Relaxed structures from a DFT study of the etch step *WCl3 + *Cl → WCl4(g) (the W is an adatom, and takes Cl from the terrace) on W(110) with 3.5 Cl per nm² on its terrace

They can include metastable forms and reference structures, such as a clean host or a free molecule. Learned potentials proposed many of the starting structures, and made any amorphous part.

A slab (Cl7W65), relaxed in r2SCAN+rVV10 with the first 32 atoms held:
72
Lattice="10.9511 0 0 -3.6504 10.3248 0 0 0 22.5" pbc="T T F"
W 0.913 1.291 6
W 3.65 1.291 6
W 6.388 1.291 6
W 9.126 1.291 6
W 0 3.872 6
W 2.738 3.872 6
W 5.475 3.872 6
W 8.213 3.872 6
W -0.913 6.453 6
W 1.825 6.453 6
W 4.563 6.453 6
W 7.301 6.453 6
W -1.825 9.034 6
W 0.913 9.034 6
W 3.65 9.034 6
W 6.388 9.034 6
W 0 0 8.235
W 2.738 0 8.235
W 5.476 0 8.235
W 8.213 0 8.235
W -0.913 2.581 8.235
W 1.825 2.581 8.235
W 4.563 2.581 8.235
W 7.301 2.581 8.235
W -1.825 5.162 8.235
W 0.913 5.162 8.235
W 3.65 5.162 8.235
W 6.388 5.162 8.235
W -2.738 7.744 8.235
W 0 7.744 8.235
W 2.738 7.744 8.235
W 5.475 7.744 8.235
W 0.894 1.267 10.448
W 3.65 1.297 10.468
W 6.367 1.308 10.468
W 9.118 1.288 10.474
W 0.002 3.859 10.478
W 2.739 3.874 10.471
W 5.474 3.87 10.464
W 8.211 3.866 10.484
W 7.313 6.446 10.486
W -0.908 6.451 10.47
W 1.835 6.459 10.477
W 4.573 6.471 10.464
W -1.813 9.024 10.487
W 0.918 9.04 10.483
W 3.652 9.041 10.475
W 6.402 9.021 10.495
W 5.445 0.008 12.636
W 10.892 0.039 12.643
W 1.806 2.555 12.647
W 7.288 2.613 12.642
W -1.787 5.15 12.637
W 6.384 5.181 12.623
W 0.028 7.718 12.639
W 5.414 7.782 12.649
W -0.927 10.319 12.626
W 4.582 10.314 12.618
W -0.888 2.536 12.665
W 4.558 2.612 12.742
W 0.961 5.148 12.746
W 3.658 5.175 12.655
W 2.791 7.734 12.666
W -2.664 7.695 12.756
Cl 8.808 3.468 14.585
Cl 6.653 6.801 14.573
Cl 1.49 8.628 14.582
Cl -2.375 9.532 14.572
W 2.632 3.74 14.703
Cl 4.684 2.569 15.195
Cl 0.838 5.273 15.193
Cl 2.02 2.858 16.801

A slab (Cl7W65), relaxed in r2SCAN+rVV10 with the first 32 atoms held:
72
Lattice="10.9511 0 0 -3.6504 10.3248 0 0 0 22.5" pbc="T T F"
W 0.913 1.291 6
W 3.65 1.291 6
W 6.388 1.291 6
W 9.126 1.291 6
W 0 3.872 6
W 2.738 3.872 6
W 5.475 3.872 6
W 8.213 3.872 6
W -0.913 6.453 6
W 1.825 6.453 6
W 4.563 6.453 6
W 7.301 6.453 6
W -1.825 9.034 6
W 0.913 9.034 6
W 3.65 9.034 6
W 6.388 9.034 6
W 0 0 8.235
W 2.738 0 8.235
W 5.476 0 8.235
W 8.213 0 8.235
W -0.913 2.581 8.235
W 1.825 2.581 8.235
W 4.563 2.581 8.235
W 7.301 2.581 8.235
W -1.825 5.162 8.235
W 0.913 5.162 8.235
W 3.65 5.162 8.235
W 6.388 5.162 8.235
W -2.738 7.744 8.235
W 0 7.744 8.235
W 2.738 7.744 8.235
W 5.475 7.744 8.235
W 0.898 1.266 10.442
W 3.652 1.298 10.462
W 6.38 1.308 10.485
W 9.123 1.287 10.482
W 0.019 3.859 10.461
W 2.744 3.875 10.475
W 5.476 3.873 10.463
W 8.217 3.863 10.478
W -0.912 6.443 10.477
W 7.305 6.446 10.483
W 1.834 6.457 10.48
W 4.573 6.468 10.468
W -1.815 9.022 10.483
W 0.917 9.039 10.486
W 3.651 9.033 10.471
W 6.393 9.019 10.496
W 10.943 0.01 12.628
W 1.796 2.54 12.645
W 7.259 2.64 12.643
W 6.443 5.147 12.632
W -1.759 5.154 12.596
W -0.926 10.314 12.624
W 1.777 10.319 12.629
W 4.548 2.6 12.745
W 10.04 2.565 12.651
W 3.656 5.172 12.66
W 0.023 7.696 12.652
W 2.793 7.725 12.666
W 5.414 7.796 12.651
W 4.609 10.306 12.659
W 0.958 5.13 12.754
W -2.667 7.723 12.76
Cl 8.505 1.721 14.579
Cl 6.656 6.8 14.552
Cl 1.477 8.632 14.571
Cl -2.357 9.542 14.598
W 2.638 3.713 14.702
Cl 4.686 2.533 15.195
Cl 0.836 5.234 15.206
Cl 2.011 2.79 16.78

A slab (Cl7W65), relaxed in r2SCAN+rVV10 with the first 32 atoms held:
72
Lattice="10.9511 0 0 -3.6504 10.3248 0 0 0 22.5" pbc="T T F"
W 0.913 1.291 6
W 3.65 1.291 6
W 6.388 1.291 6
W 9.126 1.291 6
W 0 3.872 6
W 2.738 3.872 6
W 5.475 3.872 6
W 8.213 3.872 6
W -0.913 6.453 6
W 1.825 6.453 6
W 4.563 6.453 6
W 7.301 6.453 6
W -1.825 9.034 6
W 0.913 9.034 6
W 3.65 9.034 6
W 6.388 9.034 6
W 0 0 8.235
W 2.738 0 8.235
W 5.476 0 8.235
W 8.213 0 8.235
W -0.913 2.581 8.235
W 1.825 2.581 8.235
W 4.563 2.581 8.235
W 7.301 2.581 8.235
W -1.825 5.162 8.235
W 0.913 5.162 8.235
W 3.65 5.162 8.235
W 6.388 5.162 8.235
W -2.738 7.744 8.235
W 0 7.744 8.235
W 2.738 7.744 8.235
W 5.475 7.744 8.235
W 0.895 1.264 10.444
W 3.647 1.298 10.473
W 6.369 1.298 10.484
W 9.122 1.296 10.472
W 0.002 3.861 10.488
W 2.74 3.873 10.475
W 5.471 3.879 10.479
W 8.211 3.872 10.49
W -0.903 6.449 10.47
W 1.84 6.441 10.464
W 7.308 6.446 10.471
W 4.575 6.467 10.474
W -1.822 9.032 10.479
W 0.916 9.038 10.479
W 3.653 9.041 10.48
W 6.39 9.047 10.471
W 10.873 0.024 12.643
W 1.789 2.542 12.648
W 7.272 2.612 12.635
W 0.033 7.705 12.606
W 5.493 7.733 12.626
W 2.704 7.779 12.633
W -0.886 10.282 12.649
W 5.405 0.029 12.652
W -0.885 2.531 12.657
W -1.839 5.214 12.655
W 0.976 5.165 12.747
W 3.649 5.19 12.699
W 6.409 5.176 12.65
W -2.691 7.717 12.656
W 4.581 10.277 12.658
W 4.557 2.618 12.755
Cl -2.415 9.452 14.546
Cl 8.793 3.48 14.552
Cl 5.272 6.167 14.608
Cl 3.046 9.465 14.585
W 2.546 3.671 14.715
Cl 4.649 2.625 15.222
Cl 0.8 5.259 15.206
Cl 1.852 2.672 16.719

A slab (Cl7W65), relaxed in r2SCAN+rVV10 with the first 32 atoms held:
72
Lattice="10.9511 0 0 -3.6504 10.3248 0 0 0 22.5" pbc="T T F"
W 0.913 1.291 6
W 3.65 1.291 6
W 6.388 1.291 6
W 9.126 1.291 6
W 0 3.872 6
W 2.738 3.872 6
W 5.475 3.872 6
W 8.213 3.872 6
W -0.913 6.453 6
W 1.825 6.453 6
W 4.563 6.453 6
W 7.301 6.453 6
W -1.825 9.034 6
W 0.913 9.034 6
W 3.65 9.034 6
W 6.388 9.034 6
W 0 0 8.235
W 2.738 0 8.235
W 5.476 0 8.235
W 8.213 0 8.235
W -0.913 2.581 8.235
W 1.825 2.581 8.235
W 4.563 2.581 8.235
W 7.301 2.581 8.235
W -1.825 5.162 8.235
W 0.913 5.162 8.235
W 3.65 5.162 8.235
W 6.388 5.162 8.235
W -2.738 7.744 8.235
W 0 7.744 8.235
W 2.738 7.744 8.235
W 5.475 7.744 8.235
W 0.898 1.266 10.443
W 3.652 1.298 10.462
W 6.38 1.308 10.485
W 9.123 1.287 10.481
W 0.019 3.859 10.461
W 2.744 3.875 10.475
W 5.476 3.873 10.463
W 8.217 3.863 10.478
W -0.912 6.443 10.477
W 7.305 6.446 10.483
W 1.834 6.457 10.48
W 4.573 6.469 10.467
W -1.815 9.022 10.483
W 0.917 9.038 10.486
W 3.651 9.033 10.471
W 6.393 9.019 10.496
W 10.942 0.009 12.628
W 1.796 2.54 12.645
W 7.259 2.64 12.643
W 6.444 5.148 12.632
W -1.759 5.153 12.596
W -0.927 10.314 12.625
W 1.777 10.319 12.629
W 4.548 2.599 12.743
W 10.041 2.564 12.651
W 3.657 5.171 12.66
W 0.023 7.696 12.652
W 2.793 7.725 12.666
W 5.413 7.796 12.651
W 4.609 10.306 12.659
W 0.958 5.129 12.754
W -2.666 7.722 12.761
Cl 8.503 1.721 14.58
Cl 6.655 6.8 14.552
Cl 1.475 8.631 14.57
Cl -2.359 9.541 14.598
W 2.643 3.717 14.703
Cl 4.688 2.528 15.191
Cl 0.837 5.235 15.204
Cl 2.044 2.833 16.807

A slab (Cl3W64), relaxed in r2SCAN+rVV10 with the first 32 atoms held:
67
Lattice="10.9511 0 0 -3.6504 10.3248 0 0 0 22.5" pbc="T T F"
W 0.913 1.291 6
W 3.65 1.291 6
W 6.388 1.291 6
W 9.126 1.291 6
W 0 3.872 6
W 2.738 3.872 6
W 5.475 3.872 6
W 8.213 3.872 6
W -0.913 6.453 6
W 1.825 6.453 6
W 4.563 6.453 6
W 7.301 6.453 6
W -1.825 9.034 6
W 0.913 9.034 6
W 3.65 9.034 6
W 6.388 9.034 6
W 0 0 8.235
W 2.738 0 8.235
W 5.476 0 8.235
W 8.213 0 8.235
W -0.913 2.581 8.235
W 1.825 2.581 8.235
W 4.563 2.581 8.235
W 7.301 2.581 8.235
W -1.825 5.162 8.235
W 0.913 5.162 8.235
W 3.65 5.162 8.235
W 6.388 5.162 8.235
W -2.738 7.744 8.235
W 0 7.744 8.235
W 2.738 7.744 8.235
W 5.475 7.744 8.235
W 0.91 1.294 10.478
W 3.657 1.292 10.473
W 6.395 1.296 10.48
W 9.123 1.29 10.487
W 0.011 3.875 10.468
W 2.742 3.874 10.471
W 5.478 3.861 10.464
W 8.214 3.866 10.491
W -0.925 6.453 10.471
W 1.823 6.462 10.482
W 4.568 6.451 10.483
W 7.297 6.451 10.484
W -1.812 9.034 10.469
W 0.916 9.033 10.493
W 3.648 9.025 10.477
W 6.388 9.026 10.481
W 2.696 0.026 12.633
W 1.821 2.57 12.64
W 4.565 2.562 12.632
W -1.769 5.148 12.617
W 0.921 5.14 12.628
W 3.628 5.153 12.623
W -3.606 10.306 12.621
W 5.441 0.016 12.652
W -0.886 2.582 12.681
W 7.249 2.633 12.668
W 6.41 5.134 12.666
W -2.697 7.742 12.678
W -0.037 7.731 12.676
W 2.792 7.697 12.663
W 5.422 7.803 12.669
W 4.608 10.306 12.654
Cl 8.546 1.702 14.562
Cl 6.727 6.859 14.551
Cl 1.479 8.619 14.557

A slab (Cl7W65), relaxed in r2SCAN+rVV10 with the first 32 atoms held:
72
Lattice="10.9511 0 0 -3.6504 10.3248 0 0 0 22.5" pbc="T T F"
W 0.913 1.291 6
W 3.65 1.291 6
W 6.388 1.291 6
W 9.126 1.291 6
W 0 3.872 6
W 2.738 3.872 6
W 5.475 3.872 6
W 8.213 3.872 6
W -0.913 6.453 6
W 1.825 6.453 6
W 4.563 6.453 6
W 7.301 6.453 6
W -1.825 9.034 6
W 0.913 9.034 6
W 3.65 9.034 6
W 6.388 9.034 6
W 0 0 8.235
W 2.738 0 8.235
W 5.476 0 8.235
W 8.213 0 8.235
W -0.913 2.581 8.235
W 1.825 2.581 8.235
W 4.563 2.581 8.235
W 7.301 2.581 8.235
W -1.825 5.162 8.235
W 0.913 5.162 8.235
W 3.65 5.162 8.235
W 6.388 5.162 8.235
W -2.738 7.744 8.235
W 0 7.744 8.235
W 2.738 7.744 8.235
W 5.475 7.744 8.235
W -0.022 3.854 10.427
W 3.645 9.054 10.44
W 0.916 1.277 10.487
W 3.641 1.292 10.495
W 6.374 1.301 10.477
W 9.125 1.288 10.484
W 2.729 3.871 10.487
W 5.453 3.888 10.456
W 8.196 3.879 10.469
W -0.905 6.448 10.494
W 1.827 6.457 10.474
W 4.553 6.468 10.482
W 7.3 6.458 10.475
W -1.818 9.031 10.475
W 0.925 9.026 10.511
W 6.399 9.036 10.478
W 8.179 0.038 12.611
W 7.236 2.631 12.606
W 9.967 2.606 12.612
W 0.865 5.116 12.642
W 9.125 5.105 12.633
W 5.47 7.785 12.589
W 2.716 0.026 12.669
W 5.534 0.014 12.654
W 1.803 2.602 12.653
W 4.529 2.605 12.661
W 3.684 5.179 12.7
W 6.374 5.197 12.653
W 0.008 7.718 12.744
W 8.183 7.749 12.655
W 2.773 7.794 12.738
W -3.574 10.276 12.675
Cl 9.69 0.89 14.535
Cl 4.257 0.877 14.594
Cl 7.908 6.005 14.588
W 1.893 6.245 14.725
Cl 1.036 3.857 14.909
Cl 3.922 5.083 15.23
Cl 3.079 8.282 15.236
Cl -0.066 7.536 15.284

A slab (Cl7W65), relaxed in r2SCAN+rVV10 with the first 32 atoms held:
72
Lattice="10.9511 0 0 -3.6504 10.3248 0 0 0 22.5" pbc="T T F"
W 0.913 1.291 6
W 3.65 1.291 6
W 6.388 1.291 6
W 9.126 1.291 6
W 0 3.872 6
W 2.738 3.872 6
W 5.475 3.872 6
W 8.213 3.872 6
W -0.913 6.453 6
W 1.825 6.453 6
W 4.563 6.453 6
W 7.301 6.453 6
W -1.825 9.034 6
W 0.913 9.034 6
W 3.65 9.034 6
W 6.388 9.034 6
W 0 0 8.235
W 2.738 0 8.235
W 5.476 0 8.235
W 8.213 0 8.235
W -0.913 2.581 8.235
W 1.825 2.581 8.235
W 4.563 2.581 8.235
W 7.301 2.581 8.235
W -1.825 5.162 8.235
W 0.913 5.162 8.235
W 3.65 5.162 8.235
W 6.388 5.162 8.235
W -2.738 7.744 8.235
W 0 7.744 8.235
W 2.738 7.744 8.235
W 5.475 7.744 8.235
W 3.634 1.265 10.425
W 7.313 6.454 10.441
W 0.903 1.289 10.485
W 6.386 1.298 10.475
W 9.114 1.305 10.472
W 0.002 3.866 10.493
W 2.738 3.865 10.485
W 5.48 3.876 10.474
W 8.199 3.881 10.512
W -0.9 6.444 10.48
W 1.84 6.446 10.466
W 4.581 6.447 10.495
W -1.829 9.03 10.486
W 0.92 9.023 10.464
W 3.66 9.035 10.473
W 6.384 9.046 10.483
W 4.532 2.517 12.624
W -1.841 5.234 12.649
W -2.712 7.725 12.615
W 0.088 7.718 12.625
W 5.534 7.744 12.617
W -0.886 10.273 12.627
W 1.79 10.299 12.592
W 8.174 0.006 12.651
W 10.907 0.07 12.65
W 7.255 2.533 12.745
W -0.876 2.56 12.662
W 1.843 2.577 12.656
W 0.954 5.132 12.666
W 3.648 5.163 12.699
W 2.728 7.772 12.652
W 6.416 5.204 12.757
Cl -2.405 9.418 14.54
Cl -0.611 4.313 14.588
Cl 4.299 8.616 14.586
W 5.273 3.833 14.726
Cl 3.279 2.213 14.872
Cl 3.486 5.331 15.233
Cl 7.07 2.329 15.288
Cl 6.844 5.562 15.274

A slab (Cl7W65), relaxed in r2SCAN+rVV10 with the first 32 atoms held:
72
Lattice="10.9511 0 0 -3.6504 10.3248 0 0 0 22.5" pbc="T T F"
W 0.913 1.291 6
W 3.65 1.291 6
W 6.388 1.291 6
W 9.126 1.291 6
W 0 3.872 6
W 2.738 3.872 6
W 5.475 3.872 6
W 8.213 3.872 6
W -0.913 6.453 6
W 1.825 6.453 6
W 4.563 6.453 6
W 7.301 6.453 6
W -1.825 9.034 6
W 0.913 9.034 6
W 3.65 9.034 6
W 6.388 9.034 6
W 0 0 8.235
W 2.738 0 8.235
W 5.476 0 8.235
W 8.213 0 8.235
W -0.913 2.581 8.235
W 1.825 2.581 8.235
W 4.563 2.581 8.235
W 7.301 2.581 8.235
W -1.825 5.162 8.235
W 0.913 5.162 8.235
W 3.65 5.162 8.235
W 6.388 5.162 8.235
W -2.738 7.744 8.235
W 0 7.744 8.235
W 2.738 7.744 8.235
W 5.475 7.744 8.235
W -0.01 3.847 10.433
W 3.667 9.034 10.44
W 0.925 1.287 10.459
W 3.655 1.292 10.476
W 6.387 1.302 10.478
W 9.131 1.291 10.486
W 2.732 3.88 10.495
W 5.473 3.886 10.479
W 8.211 3.87 10.487
W -0.911 6.442 10.49
W 7.304 6.448 10.487
W 1.824 6.456 10.479
W 4.536 6.463 10.496
W -1.817 9.016 10.468
W 0.928 9.027 10.478
W 6.396 9.029 10.476
W 2.783 0.007 12.636
W 5.515 0.008 12.591
W 8.204 0.017 12.597
W -0.872 2.504 12.62
W 1.763 2.568 12.63
W 0.88 5.101 12.645
W 6.388 5.152 12.624
W 5.505 7.774 12.642
W -3.605 10.281 12.639
W 4.585 2.572 12.666
W 7.233 2.617 12.681
W 9.097 5.182 12.67
W -2.687 7.703 12.663
W 0.017 7.797 12.706
W 2.788 7.802 12.74
W 3.629 5.17 12.751
Cl 3.047 1.7 14.562
Cl 8.559 1.692 14.561
Cl 7.016 8.623 14.616
W 1.603 6.462 14.726
Cl -0.36 4.858 14.905
Cl -0.15 7.999 15.24
Cl 3.175 8.219 15.235
Cl 3.438 5.015 15.292
